Relaxed structures: Fm-3m MgS(100) on R-3m MgCN2(01-12)

6 cells of MgS(100) on 5 of MgCN2(01-12), with [01-3] along [4-3-11]; the film is strained by +3.0% and −1.0% in the plane and −0.4% along its normal. The learned potential PET-MAD placed the film on the substrate, for up to three pairs of terminations. DFT then relaxed up to 6 Å on each side of the interface, with the rest of the substrate held and the rest of the film rigid, and the same atoms of each slab alone.

The interface (35 C, 77 Mg, 70 N and 42 S atoms), relaxed in r2SCAN+rVV10:
224
Lattice="-6.4857 5.0642 0 -3.2429 -10.1284 0 0 0 48" pbc="T T F"
N -4.866 -7.65 6.674
N -8.109 -2.586 6.674
N -4.866 -2.586 6.674
N -1.623 -2.585 6.674
N -4.866 2.479 6.674
C -4.864 -8.814 7
C -8.107 -3.75 7
C -4.864 -3.75 7
C -1.621 -3.75 7
C -4.864 1.314 7
Mg -6.487 -6.347 7.114
Mg -3.244 -6.347 7.114
Mg -6.487 -1.283 7.114
Mg -3.244 -1.283 7.114
Mg -6.487 3.781 7.114
N -8.108 -4.931 7.368
N -4.865 -4.931 7.368
N -1.622 -4.931 7.368
N -4.865 0.133 7.368
N -1.622 0.133 7.368
N -6.487 -6.572 9.246
N -3.244 -6.572 9.246
N -6.487 -1.508 9.246
N -3.244 -1.508 9.246
N -6.487 3.556 9.246
Mg -8.108 -5.183 9.609
Mg -4.866 -5.183 9.609
Mg -8.108 -0.119 9.609
Mg -4.866 -0.119 9.609
Mg -1.623 -0.119 9.609
C -3.244 -7.718 9.659
C -6.487 -2.653 9.659
C -3.244 -2.653 9.659
C -6.487 2.411 9.659
C -3.244 2.411 9.659
N -3.243 -8.866 10.072
N -6.486 -3.801 10.072
N -3.243 -3.801 10.072
N -6.486 1.263 10.072
N -3.243 1.263 10.072
N -8.107 -5.547 11.791
N -4.864 -5.547 11.791
N -8.107 -0.482 11.791
N -4.864 -0.482 11.791
N -1.621 -0.482 11.791
Mg -3.243 -9.217 12.244
C -4.864 -6.685 12.244
Mg -6.486 -4.153 12.244
Mg -3.243 -4.153 12.244
C -8.107 -1.621 12.244
C -4.864 -1.621 12.244
C -1.621 -1.621 12.244
Mg -6.486 0.911 12.244
Mg -3.243 0.911 12.244
C -4.864 3.443 12.244
N -4.864 -7.824 12.697
N -8.107 -2.76 12.697
N -4.864 -2.76 12.697
N -1.621 -2.76 12.697
N -4.864 2.304 12.697
N -3.243 -9.572 14.4
N -6.486 -4.508 14.4
N -3.243 -4.508 14.4
N -6.486 0.556 14.4
N -3.243 0.556 14.4
Mg -4.864 -8.179 14.854
C -6.486 -5.647 14.854
C -3.243 -5.647 14.854
Mg -8.107 -3.115 14.854
Mg -4.864 -3.115 14.854
Mg -1.621 -3.115 14.854
C -6.486 -0.583 14.854
C -3.243 -0.583 14.854
Mg -4.864 1.949 14.854
C -6.486 4.481 14.854
N -6.486 -6.786 15.307
N -3.243 -6.786 15.307
N -6.486 -1.721 15.307
N -3.243 -1.721 15.307
N -6.486 3.343 15.307
N -4.864 -8.534 17.01
N -8.107 -3.47 17.01
N -4.864 -3.47 17.01
N -1.621 -3.47 17.01
N -4.864 1.594 17.01
Mg -6.486 -7.141 17.463
Mg -3.243 -7.141 17.463
C -8.107 -4.609 17.463
C -4.864 -4.609 17.463
C -1.621 -4.609 17.463
Mg -6.486 -2.077 17.463
Mg -3.243 -2.077 17.463
C -4.864 0.455 17.463
C -1.621 0.456 17.463
Mg -6.486 2.988 17.463
N -8.107 -5.747 17.916
N -4.864 -5.747 17.916
N -8.107 -0.683 17.916
N -4.864 -0.683 17.916
N -1.621 -0.683 17.916
N -6.482 -7.489 19.622
N -3.246 -7.497 19.625
N -6.459 -2.398 19.654
N -3.242 -2.388 19.679
N -6.506 2.64 19.658
Mg -4.878 -6.099 20.046
C -6.491 -3.557 20.04
C -3.238 -3.561 20.02
C -3.228 -8.636 20.059
Mg -8.109 -6.125 20.067
Mg -8.094 -1.043 20.067
Mg -4.848 -0.983 20.126
Mg -1.624 -1.017 20.145
C -6.5 1.495 20.091
C -3.233 1.513 20.097
N -6.524 -4.714 20.427
N -3.234 -4.734 20.357
N -3.207 -9.776 20.5
N -6.492 0.353 20.522
N -3.232 0.391 20.578
N -4.872 -6.326 22.288
N -8.177 -1.414 22.3
N -4.82 3.735 22.269
N -1.575 -1.286 22.45
N -4.827 -1.151 22.383
Mg -3.299 -4.939 22.465
C -4.819 -7.516 22.619
Mg -9.662 -4.96 22.607
Mg -6.442 -4.953 22.551
C -4.845 -2.377 22.555
N -4.867 -3.571 22.693
C -1.642 -2.502 22.67
Mg -6.547 0.047 22.718
C -8.063 -2.527 22.792
Mg -3.223 0.171 22.816
C -4.98 2.639 22.803
N -4.778 -8.68 22.932
N -1.705 -3.695 22.864
N -7.95 -3.646 23.294
N -5.127 1.551 23.34
Mg -7.466 -3.529 25.55
S -6.556 -0.979 25.499
Mg -5.666 1.556 25.561
S -8.174 -6.062 25.695
S -4.915 -4.455 25.714
S -3.242 0.553 25.664
S -3.354 -7.734 25.827
Mg -5.715 -6.945 25.933
S -1.685 -2.697 25.853
Mg -4.125 -1.942 25.896
Mg -2.464 -5.211 25.972
Mg -0.882 -0.217 26.005
Mg -8.165 -6.084 28.317
Mg -4.961 -4.415 28.319
S -7.345 -3.537 28.295
Mg -6.544 -1.018 28.312
Mg -3.329 0.631 28.341
S -5.712 1.482 28.296
Mg -3.279 -7.776 28.354
S -5.762 -6.959 28.398
S -2.487 -5.246 28.419
Mg -1.651 -2.725 28.36
S -4.141 -1.878 28.377
S -0.869 -0.176 28.439
S -3.302 -7.787 30.947
Mg -5.735 -6.943 30.947
S -8.167 -6.099 30.947
Mg -2.492 -5.255 30.947
S -4.924 -4.411 30.947
Mg -7.356 -3.567 30.947
S -1.681 -2.723 30.947
Mg -4.113 -1.879 30.947
S -6.545 -1.035 30.947
Mg -0.87 -0.191 30.947
S -3.302 0.653 30.947
Mg -5.735 1.497 30.947
Mg -3.302 -7.787 33.528
S -5.735 -6.943 33.528
Mg -8.167 -6.099 33.528
S -2.492 -5.255 33.528
Mg -4.924 -4.411 33.528
S -7.356 -3.567 33.528
Mg -1.681 -2.723 33.528
S -4.113 -1.879 33.528
Mg -6.545 -1.035 33.528
S -0.87 -0.191 33.528
Mg -3.302 0.653 33.528
S -5.735 1.497 33.528
S -3.302 -7.787 36.109
Mg -5.735 -6.943 36.109
S -8.167 -6.099 36.109
Mg -2.492 -5.255 36.109
S -4.924 -4.411 36.109
Mg -7.356 -3.567 36.109
S -1.681 -2.723 36.109
Mg -4.113 -1.879 36.109
S -6.545 -1.035 36.109
Mg -0.87 -0.191 36.109
S -3.302 0.653 36.109
Mg -5.735 1.497 36.109
Mg -3.302 -7.786 38.735
S -5.736 -6.947 38.659
Mg -8.166 -6.098 38.735
S -2.493 -5.259 38.659
Mg -4.923 -4.41 38.735
S -7.357 -3.571 38.659
Mg -1.68 -2.722 38.735
S -4.114 -1.883 38.659
Mg -6.545 -1.034 38.735
S -0.871 -0.195 38.659
Mg -3.302 0.654 38.735
S -5.736 1.493 38.659
Mg -5.736 -6.942 41.154
Mg -2.493 -5.254 41.154
Mg -7.357 -3.566 41.154
Mg -4.115 -1.878 41.154
Mg -0.872 -0.19 41.154
Mg -5.736 1.498 41.154
S -3.304 -7.79 41.335
S -8.168 -6.102 41.335
S -4.925 -4.414 41.335
S -1.682 -2.726 41.335
S -6.546 -1.038 41.335
S -3.304 0.65 41.335

The strained slab of Fm-3m MgS(100) alone (42 Mg and 42 S atoms), relaxed in r2SCAN+rVV10:
84
Lattice="-6.4857 5.0642 0 -3.2429 -10.1284 0 0 0 28.8" pbc="T T F"
S -3.292 -7.803 6.579
S -8.157 -6.114 6.579
S -4.914 -4.426 6.579
S -1.671 -2.738 6.579
S -6.535 -1.05 6.579
S -3.293 0.638 6.579
Mg -5.725 -6.957 6.764
Mg -2.482 -5.269 6.764
Mg -7.346 -3.581 6.764
Mg -4.103 -1.893 6.764
Mg -0.86 -0.205 6.764
Mg -5.725 1.483 6.764
Mg -3.292 -7.8 9.192
Mg -8.156 -6.112 9.192
Mg -4.913 -4.424 9.192
Mg -1.67 -2.736 9.192
Mg -6.535 -1.048 9.192
Mg -3.292 0.64 9.192
S -5.724 -6.957 9.256
S -2.481 -5.269 9.256
S -7.346 -3.58 9.256
S -4.103 -1.892 9.256
S -0.86 -0.204 9.256
S -5.724 1.484 9.256
S -3.291 -7.797 11.819
Mg -5.723 -6.953 11.819
S -8.155 -6.109 11.819
Mg -2.48 -5.264 11.819
S -4.913 -4.42 11.819
Mg -7.345 -3.576 11.819
S -1.67 -2.732 11.819
Mg -4.102 -1.888 11.819
S -6.534 -1.044 11.819
Mg -0.859 -0.2 11.819
S -3.291 0.644 11.819
Mg -5.723 1.488 11.819
Mg -3.291 -7.797 14.4
S -5.723 -6.953 14.4
Mg -8.155 -6.109 14.4
S -2.48 -5.264 14.4
Mg -4.913 -4.42 14.4
S -7.345 -3.576 14.4
Mg -1.67 -2.732 14.4
S -4.102 -1.888 14.4
Mg -6.534 -1.044 14.4
S -0.859 -0.2 14.4
Mg -3.291 0.644 14.4
S -5.723 1.488 14.4
S -3.291 -7.797 16.981
Mg -5.723 -6.953 16.981
S -8.155 -6.109 16.981
Mg -2.48 -5.264 16.981
S -4.913 -4.42 16.981
Mg -7.345 -3.576 16.981
S -1.67 -2.732 16.981
Mg -4.102 -1.888 16.981
S -6.534 -1.044 16.981
Mg -0.859 -0.2 16.981
S -3.291 0.644 16.981
Mg -5.723 1.488 16.981
S -5.724 -6.957 19.531
S -2.481 -5.269 19.531
S -7.346 -3.581 19.531
S -4.103 -1.893 19.531
S -0.86 -0.205 19.531
S -5.724 1.484 19.531
Mg -3.29 -7.796 19.607
Mg -8.155 -6.108 19.607
Mg -4.912 -4.42 19.607
Mg -1.669 -2.731 19.607
Mg -6.533 -1.044 19.607
Mg -3.29 0.645 19.607
Mg -5.725 -6.952 22.027
Mg -2.482 -5.264 22.027
Mg -7.346 -3.576 22.027
Mg -4.103 -1.888 22.027
Mg -0.86 -0.2 22.027
Mg -5.725 1.488 22.027
S -3.292 -7.8 22.207
S -8.156 -6.112 22.207
S -4.914 -4.424 22.207
S -1.671 -2.736 22.207
S -6.535 -1.048 22.207
S -3.292 0.64 22.207
